Relaxed surfaces of Sc2NiGa2 (Amm2)

Miller indices refer to the conventional cell with roughly a = 3.3 Å, b = 4.2 Å, c = 12.8 Å. A slab's termination, or an adsorbate's site, needn't be the most stable one. Unless it was free, the lattice is the bulk crystal's, which may come from another functional.

A (001) slab with H added as an adsorbate (8 Ga, 1 H, 4 Ni and 8 Sc atoms), relaxed in RPBE with the first 14 atoms held:
21
Lattice="5.3463 0 0 1.3223 5.1802 0 0 0 26.147" pbc="T T F"
Sc 3.442 2.674 6.387
Sc 6.561 5.096 6.387
Ga 2.558 0.149 7.034
Ga 0.777 2.441 7.034
Ni 4.34 1.295 8.454
Ni 2.328 3.885 8.454
Sc 1.667 1.295 9.445
Sc 5.001 3.885 9.445
Ga 4.34 1.295 10.957
Ga 2.328 3.885 10.957
Sc 1.667 1.295 12.69
Sc 5.001 3.885 12.69
Ga 4.34 1.295 13.646
Ga 2.328 3.885 13.646
Ni 2.537 0.198 14.871
Ni 0.798 2.395 14.861
Sc 3.6 2.853 16.016
Sc 6.441 4.945 16.027
Ga 2.511 0.322 17.293
Ga 0.87 2.285 17.299
H 2.219 3.755 17.396

A (104) slab (8 Ga, 4 Ni and 8 Sc atoms), relaxed in RPBE with the first 10 atoms held:
20
Lattice="4.2221 0 0 2.111 9.2278 0 0 0 22.7235" pbc="T T F"
Ga 4.222 4.029 9.757
Sc 2.111 2.191 10.231
Sc 4.222 6.805 10.231
Ga 2.111 9.034 10.152
Ni 2.111 4.923 10.66
Ga 4.222 1.698 12.064
Sc 4.222 4.474 12.538
Ga 2.111 6.703 12.459
Sc 4.222 9.088 12.538
Ni 2.111 2.591 12.967
Ga 4.222 6.253 7.462
Sc 2.111 4.408 7.9
Sc 4.222 9.094 7.991
Ga 4.222 1.942 8.09
Ni 2.111 7.199 8.363
Ga 2.111 4.605 14.558
Ga 2.111 8.625 14.707
Sc 4.222 2.348 14.786
Sc 4.222 6.675 14.784
Ni 2.111 0.491 14.887

A (104) slab (8 Ga, 4 Ni and 8 Sc atoms), relaxed in RPBE with the first 10 atoms held:
20
Lattice="4.2221 0 0 2.111 9.2278 0 0 0 22.7235" pbc="T T F"
Ga 4.222 6.253 6.212
Sc 2.111 4.408 6.65
Sc 4.222 9.094 6.741
Ga 4.222 1.942 6.84
Ni 2.111 7.199 7.113
Ga 4.222 4.029 8.507
Ga 2.111 9.034 8.902
Sc 2.111 2.191 8.981
Sc 4.222 6.805 8.981
Ni 2.111 4.923 9.41
Ga 4.222 1.697 10.837
Sc 4.222 4.513 11.237
Ga 2.111 6.677 11.305
Sc 4.222 9.008 11.375
Ni 2.111 2.504 11.865
Ga 2.111 4.577 13.319
Sc 4.222 2.344 13.563
Sc 4.222 6.604 13.601
Ga 2.111 8.581 13.561
Ni 2.111 0.437 13.703

A (104) slab (8 Ga, 4 Ni and 8 Sc atoms), relaxed in RPBE with the first 10 atoms held:
20
Lattice="4.2221 0 0 2.111 9.2278 0 0 0 22.7235" pbc="T T F"
Ni 2.111 0.491 6.587
Sc 4.222 2.348 6.688
Sc 4.222 6.675 6.69
Ga 2.111 8.625 6.767
Ga 2.111 4.605 6.916
Ni 2.111 2.591 8.507
Sc 4.222 4.474 8.935
Sc 4.222 9.088 8.936
Ga 2.111 6.703 9.015
Ga 4.222 1.698 9.41
Ni 2.111 5.036 10.995
Sc 2.111 2.231 11.232
Sc 4.222 6.87 11.203
Ga 2.111 9.124 11.421
Ga 4.222 4.095 11.808
Ni 2.111 7.18 13.083
Ga 4.222 1.97 13.44
Sc 4.222 9.109 13.519
Sc 2.111 4.303 13.701
Ga 4.222 6.219 13.972

A (104) slab with H added as an adsorbate (16 Ga, 1 H, 8 Ni and 16 Sc atoms), relaxed in RPBE with the first 20 atoms held:
41
Lattice="8.4442 0 0 2.111 9.2278 0 0 0 22.7235" pbc="T T F"
Ga 4.222 6.253 6.212
Ga 8.444 6.253 6.212
Sc 2.111 4.408 6.65
Sc 6.333 4.408 6.65
Sc 4.222 9.094 6.741
Sc 8.444 9.094 6.741
Ga 4.222 1.942 6.84
Ga 8.444 1.942 6.84
Ni 2.111 7.199 7.113
Ni 6.333 7.199 7.113
Ga 4.222 4.029 8.507
Ga 8.444 4.029 8.507
Ga 2.111 9.034 8.902
Ga 6.333 9.034 8.902
Sc 2.111 2.191 8.981
Sc 6.333 2.191 8.981
Sc 4.222 6.805 8.981
Sc 8.444 6.805 8.981
Ni 2.111 4.923 9.41
Ni 6.333 4.923 9.41
Ga 4.264 1.67 10.941
Ga 8.405 1.671 10.937
Sc 8.448 8.93 11.211
Sc 4.23 4.545 11.263
Sc 8.439 4.533 11.256
Ga 2.111 6.696 11.304
Ga 6.332 6.703 11.292
Sc 4.219 9.049 11.355
Ni 2.115 2.61 11.737
Ni 6.331 2.681 11.775
Ni 6.339 0.778 13.348
Ga 2.118 4.718 13.285
Ga 6.328 4.552 13.362
Ga 2.039 8.689 13.428
Ga 6.407 8.711 13.427
Sc 8.422 6.663 13.56
Sc 4.246 6.776 13.595
Sc 3.925 2.424 13.678
Sc 8.743 2.422 13.674
Ni 2.109 0.416 13.861
H 2.107 1.765 14.788

A (104) slab with OH added as an adsorbate (16 Ga, 1 H, 8 Ni, 1 O and 16 Sc atoms), relaxed in RPBE with the first 20 atoms held:
42
Lattice="8.4442 0 0 2.111 9.2278 0 0 0 22.7235" pbc="T T F"
Ga 4.222 6.253 6.212
Ga 8.444 6.253 6.212
Sc 2.111 4.408 6.65
Sc 6.333 4.408 6.65
Sc 4.222 9.094 6.741
Sc 8.444 9.094 6.741
Ga 4.222 1.942 6.84
Ga 8.444 1.942 6.84
Ni 2.111 7.199 7.113
Ni 6.333 7.199 7.113
Ga 4.222 4.029 8.507
Ga 8.444 4.029 8.507
Ga 2.111 9.034 8.902
Ga 6.333 9.034 8.902
Sc 2.111 2.191 8.981
Sc 6.333 2.191 8.981
Sc 4.222 6.805 8.981
Sc 8.444 6.805 8.981
Ni 2.111 4.923 9.41
Ni 6.333 4.923 9.41
Ga 8.413 1.689 10.936
Ga 4.259 1.673 10.952
Ga 2.113 6.735 11.232
Sc 8.46 8.955 11.223
Sc 4.3 4.542 11.262
Sc 8.374 4.535 11.256
Ga 6.334 6.728 11.277
Sc 4.21 9.057 11.367
Ni 2.116 2.652 11.709
Ni 6.332 2.662 11.796
Ga 2.116 4.789 13.142
Ni 6.35 0.799 13.398
Ga 6.334 4.501 13.441
Ga 2.004 8.655 13.438
Ga 6.443 8.722 13.415
Sc 8.386 6.651 13.549
Sc 4.287 6.761 13.575
Sc 3.866 2.428 13.706
Sc 8.792 2.418 13.697
Ni 2.107 0.214 13.862
O 2.102 2.057 14.987
H 2.101 1.881 15.942

A (104) slab with OH added as an adsorbate (16 Ga, 1 H, 8 Ni, 1 O and 16 Sc atoms), relaxed in RPBE with the first 20 atoms held:
42
Lattice="8.4442 0 0 2.111 9.2278 0 0 0 22.7235" pbc="T T F"
Ga 4.222 6.253 6.212
Ga 8.444 6.253 6.212
Sc 2.111 4.408 6.65
Sc 6.333 4.408 6.65
Sc 4.222 9.094 6.741
Sc 8.444 9.094 6.741
Ga 4.222 1.942 6.84
Ga 8.444 1.942 6.84
Ni 2.111 7.199 7.113
Ni 6.333 7.199 7.113
Ga 4.222 4.029 8.507
Ga 8.444 4.029 8.507
Ga 2.111 9.034 8.902
Ga 6.333 9.034 8.902
Sc 2.111 2.191 8.981
Sc 6.333 2.191 8.981
Sc 4.222 6.805 8.981
Sc 8.444 6.805 8.981
Ni 2.111 4.923 9.41
Ni 6.333 4.923 9.41
Ga 4.217 1.782 10.758
Ga 8.439 1.589 10.906
Sc 8.358 4.502 11.248
Sc 4.325 4.549 11.274
Ga 2.113 6.671 11.281
Ga 6.355 6.693 11.296
Sc 4.372 8.935 11.348
Sc 8.291 9.002 11.403
Ni 2.116 2.376 11.84
Ni 6.317 2.54 11.891
Ga 2.121 4.384 13.089
Ga 2.117 8.881 13.107
Ga 6.333 4.766 13.432
Sc 4.256 2.202 13.527
Sc 8.342 2.428 13.606
Ni 2.191 0.342 13.686
Ga 6.346 8.3 13.691
Ni 6.278 0.364 13.76
Sc 3.842 6.629 13.855
Sc 8.827 6.608 13.857
O 2.113 6.733 15.144
H 2.105 7.557 15.668

A (104) slab with OH added as an adsorbate (16 Ga, 1 H, 8 Ni, 1 O and 16 Sc atoms), relaxed in RPBE with the first 20 atoms held:
42
Lattice="8.4442 0 0 2.111 9.2278 0 0 0 22.7235" pbc="T T F"
Ga 4.222 6.253 6.212
Ga 8.444 6.253 6.212
Sc 2.111 4.408 6.65
Sc 6.333 4.408 6.65
Sc 4.222 9.094 6.741
Sc 8.444 9.094 6.741
Ga 4.222 1.942 6.84
Ga 8.444 1.942 6.84
Ni 2.111 7.199 7.113
Ni 6.333 7.199 7.113
Ga 4.222 4.029 8.507
Ga 8.444 4.029 8.507
Ga 2.111 9.034 8.902
Ga 6.333 9.034 8.902
Sc 2.111 2.191 8.981
Sc 6.333 2.191 8.981
Sc 4.222 6.805 8.981
Sc 8.444 6.805 8.981
Ni 2.111 4.923 9.41
Ni 6.333 4.923 9.41
Ga 4.214 1.707 10.818
Ga 8.456 1.67 10.831
Sc 8.435 4.489 11.231
Sc 4.237 4.543 11.261
Ga 2.086 6.705 11.274
Ga 6.357 6.701 11.284
Sc 4.238 8.967 11.397
Sc 8.434 9.028 11.364
Ni 2.114 2.487 11.861
Ni 6.333 2.497 11.852
Ga 2.087 4.545 13.248
Ga 6.361 4.558 13.283
Ga 2.122 8.578 13.449
Sc 8.444 6.603 13.54
Ga 6.326 8.567 13.5
Sc 4.237 2.326 13.551
Sc 8.426 2.307 13.554
Ni 2.114 0.424 13.723
Ni 6.334 0.399 13.722
Sc 4.226 6.527 14.148
O 4.173 6.387 16.014
H 4.316 6.58 16.946

A (104) slab (16 Ga, 8 Ni and 16 Sc atoms), relaxed in RPBE with the first 20 atoms held:
40
Lattice="8.4442 0 0 2.111 9.2278 0 0 0 22.7235" pbc="T T F"
Ga 4.222 6.253 6.212
Ga 8.444 6.253 6.212
Sc 2.111 4.408 6.65
Sc 6.333 4.408 6.65
Sc 4.222 9.094 6.741
Sc 8.444 9.094 6.741
Ga 4.222 1.942 6.84
Ga 8.444 1.942 6.84
Ni 2.111 7.199 7.113
Ni 6.333 7.199 7.113
Ga 4.222 4.029 8.507
Ga 8.444 4.029 8.507
Ga 2.111 9.034 8.902
Ga 6.333 9.034 8.902
Sc 2.111 2.191 8.981
Sc 6.333 2.191 8.981
Sc 4.222 6.805 8.981
Sc 8.444 6.805 8.981
Ni 2.111 4.923 9.41
Ni 6.333 4.923 9.41
Ga 4.225 1.691 10.838
Ga 8.443 1.697 10.831
Sc 4.22 4.51 11.241
Sc 8.449 4.513 11.241
Ga 2.112 6.668 11.304
Ga 6.333 6.671 11.303
Sc 4.22 9.009 11.375
Sc 8.447 9.007 11.379
Ni 2.112 2.497 11.863
Ni 6.334 2.502 11.866
Ga 2.112 4.567 13.323
Ga 6.334 4.568 13.314
Sc 4.225 2.342 13.565
Sc 8.437 2.336 13.564
Sc 4.22 6.601 13.604
Sc 8.449 6.595 13.606
Ga 2.108 8.57 13.577
Ga 6.336 8.573 13.564
Ni 2.112 0.42 13.699
Ni 6.333 0.429 13.703
